Relaxed crystal structures

Ni2NbSn (Fm-3m), relaxed in PBE:
{"group": "Fm-3m", "cell": {"a": 6.2}, "sites": [["Ni", "8c", 0.25, 0.25, 0.25], ["Nb", "4a", 0, 0, 0], ["Sn", "4b", 0.5, 0.5, 0.5]]}
